Relaxed point defects in Hf3GaSi2 (Cmcm)

Each is one defect in a periodic cell, named by the atoms that it adds and removes. Nearby atoms may have rearranged, and its site needn't be the most stable one. Unless it was free, the lattice is the bulk crystal's, which may come from another functional.

One Hf vacancy (Ga10Hf29Si20), relaxed in r2SCAN:
59
Lattice="0 -9.9127 0 -9.3617 4.9563 0 0 0 -11.2374" pbc="T T T"
Hf -1.892 -6.391 -10.363
Hf -7.47 -1.435 -10.363
Hf 0 -1.448 -10.375
Hf -5.626 -6.402 -10.33
Si -7.549 -4.167 -10.268
Si -3.746 -4.175 -10.296
Si 0 -4.193 -10.275
Hf -3.735 -1.445 -10.33
Si -5.616 0.781 -10.296
Si -1.813 0.79 -10.268
Ga 0 -5.935 -8.428
Ga -7.526 -5.768 -8.428
Ga -3.746 -5.807 -8.428
Hf -5.6 -3.555 -8.428
Hf -1.872 -3.556 -8.428
Ga -5.616 -0.851 -8.428
Ga -1.836 -0.811 -8.428
Hf -7.49 1.4 -8.428
Hf -3.762 1.401 -8.428
Si -7.549 -4.167 -6.588
Si -3.746 -4.175 -6.56
Si 0 -4.193 -6.581
Si -5.616 0.781 -6.56
Si -1.813 0.79 -6.588
Hf -5.626 -6.402 -6.527
Hf -1.892 -6.391 -6.494
Hf -7.47 -1.435 -6.494
Hf -3.735 -1.445 -6.527
Hf 0 -1.448 -6.481
Hf 0 -8.476 -4.718
Si 0 -5.767 -4.678
Si -7.47 -5.727 -4.68
Si -3.752 -5.743 -4.676
Hf -5.615 -3.514 -4.719
Hf -1.865 -3.507 -4.735
Si -5.609 -0.787 -4.676
Si -1.892 -0.771 -4.68
Hf -7.497 1.449 -4.735
Hf -3.747 1.442 -4.719
Hf -5.605 -6.384 -2.809
Hf -1.878 -6.379 -2.809
Ga -7.48 -4.132 -2.809
Ga -3.733 -4.129 -2.809
Ga 0 -4.144 -2.809
Hf -7.483 -1.422 -2.809
Hf -3.756 -1.427 -2.809
Hf 0 -1.408 -2.809
Ga -5.629 0.827 -2.809
Ga -1.881 0.824 -2.809
Hf 0 -8.476 -0.9
Si 0 -5.767 -0.941
Si -7.47 -5.727 -0.939
Si -3.752 -5.743 -0.942
Hf -5.615 -3.514 -0.899
Hf -1.865 -3.507 -0.883
Si -5.609 -0.787 -0.942
Si -1.892 -0.771 -0.939
Hf -7.497 1.449 -0.883
Hf -3.747 1.442 -0.899

One Ga vacancy (Ga9Hf30Si20), relaxed in r2SCAN:
59
Lattice="0 -9.9127 0 -9.3617 4.9563 0 0 0 -11.2374" pbc="T T T"
Hf 0 -1.462 -10.357
Hf -5.615 -6.406 -10.338
Hf -1.826 -6.4 -10.323
Si -7.499 -4.178 -10.297
Si -3.75 -4.169 -10.297
Hf -3.746 -1.45 -10.338
Hf -7.536 -1.444 -10.323
Si -5.611 0.788 -10.297
Si -1.863 0.778 -10.297
Si 0 -4.249 -10.246
Hf 0 -8.437 -8.428
Ga -7.502 -5.791 -8.428
Ga -3.711 -5.784 -8.428
Hf -1.858 -3.563 -8.428
Hf -5.625 -3.54 -8.428
Ga -5.651 -0.828 -8.428
Ga -1.86 -0.835 -8.428
Hf -7.504 1.393 -8.428
Hf -3.736 1.416 -8.428
Si -7.499 -4.178 -6.559
Si -3.75 -4.169 -6.559
Si 0 -4.249 -6.61
Si -5.611 0.788 -6.559
Si -1.863 0.778 -6.559
Hf -5.615 -6.406 -6.518
Hf -1.826 -6.4 -6.533
Hf -3.746 -1.45 -6.518
Hf 0 -1.462 -6.499
Hf -7.536 -1.444 -6.533
Hf 0 -8.447 -4.725
Si -7.487 -5.737 -4.677
Si -3.724 -5.742 -4.694
Si 0 -5.713 -4.679
Hf -5.621 -3.505 -4.725
Hf -1.859 -3.5 -4.73
Si -5.638 -0.785 -4.694
Si -1.875 -0.781 -4.677
Hf -7.503 1.456 -4.73
Hf -3.741 1.451 -4.725
Hf -5.607 -6.375 -2.809
Hf -1.866 -6.369 -2.809
Ga -7.493 -4.13 -2.809
Ga -3.743 -4.136 -2.809
Ga 0 -4.117 -2.809
Hf -7.496 -1.412 -2.809
Hf -3.755 -1.419 -2.809
Hf 0 -1.421 -2.809
Ga -5.618 0.821 -2.809
Ga -1.869 0.826 -2.809
Hf 0 -8.447 -0.894
Si -7.487 -5.737 -0.941
Si -3.724 -5.742 -0.925
Si 0 -5.713 -0.94
Hf -5.621 -3.505 -0.894
Hf -1.859 -3.5 -0.889
Si -5.638 -0.785 -0.925
Si -1.875 -0.781 -0.941
Hf -7.503 1.456 -0.889
Hf -3.741 1.451 -0.894

One Si vacancy (Ga10Hf30Si19), relaxed in r2SCAN:
59
Lattice="0 -9.9127 0 -9.3617 4.9563 0 0 0 -11.2374" pbc="T T T"
Hf -5.608 -6.41 -10.34
Hf -1.862 -6.399 -10.346
Si -7.495 -4.173 -10.296
Si -3.739 -4.177 -10.302
Si 0 -4.157 -10.303
Hf -3.754 -1.453 -10.34
Hf -7.5 -1.443 -10.346
Hf 0 -1.45 -10.339
Si -5.622 0.779 -10.302
Si -1.867 0.784 -10.296
Hf 0 -8.477 -8.418
Ga -7.484 -5.781 -8.427
Ga -3.718 -5.786 -8.414
Ga 0 -5.751 -8.429
Hf -5.616 -3.541 -8.433
Hf -1.861 -3.533 -8.426
Ga -5.643 -0.829 -8.414
Ga -1.877 -0.824 -8.427
Hf -7.5 1.424 -8.426
Hf -3.745 1.415 -8.433
Si -7.486 -4.174 -6.559
Si -3.751 -4.171 -6.561
Si -5.611 0.785 -6.561
Si -1.875 0.783 -6.559
Hf -5.606 -6.409 -6.512
Hf -1.812 -6.401 -6.487
Si 0 -4.212 -6.509
Hf -3.756 -1.452 -6.512
Hf -7.55 -1.445 -6.487
Hf 0 -1.447 -6.516
Hf 0 -8.5 -4.721
Si -7.483 -5.745 -4.681
Si -3.707 -5.737 -4.678
Hf -5.621 -3.508 -4.723
Hf -1.886 -3.496 -4.721
Si -5.655 -0.781 -4.678
Si -1.879 -0.789 -4.681
Hf -3.74 1.449 -4.723
Hf -7.476 1.46 -4.721
Ga 0 -4.212 -2.892
Hf -5.606 -6.38 -2.816
Hf -1.845 -6.377 -2.82
Ga -7.493 -4.142 -2.807
Ga -3.755 -4.135 -2.807
Hf -7.517 -1.421 -2.82
Hf -3.755 -1.424 -2.816
Hf 0 -1.443 -2.811
Ga -5.607 0.821 -2.807
Ga -1.869 0.815 -2.807
Si 0 -5.716 -0.962
Hf 0 -8.45 -0.899
Si -7.485 -5.743 -0.94
Si -3.731 -5.746 -0.95
Hf -5.624 -3.508 -0.896
Hf -1.854 -3.505 -0.911
Si -5.631 -0.79 -0.95
Si -1.877 -0.787 -0.94
Hf -3.738 1.448 -0.896
Hf -7.507 1.451 -0.911
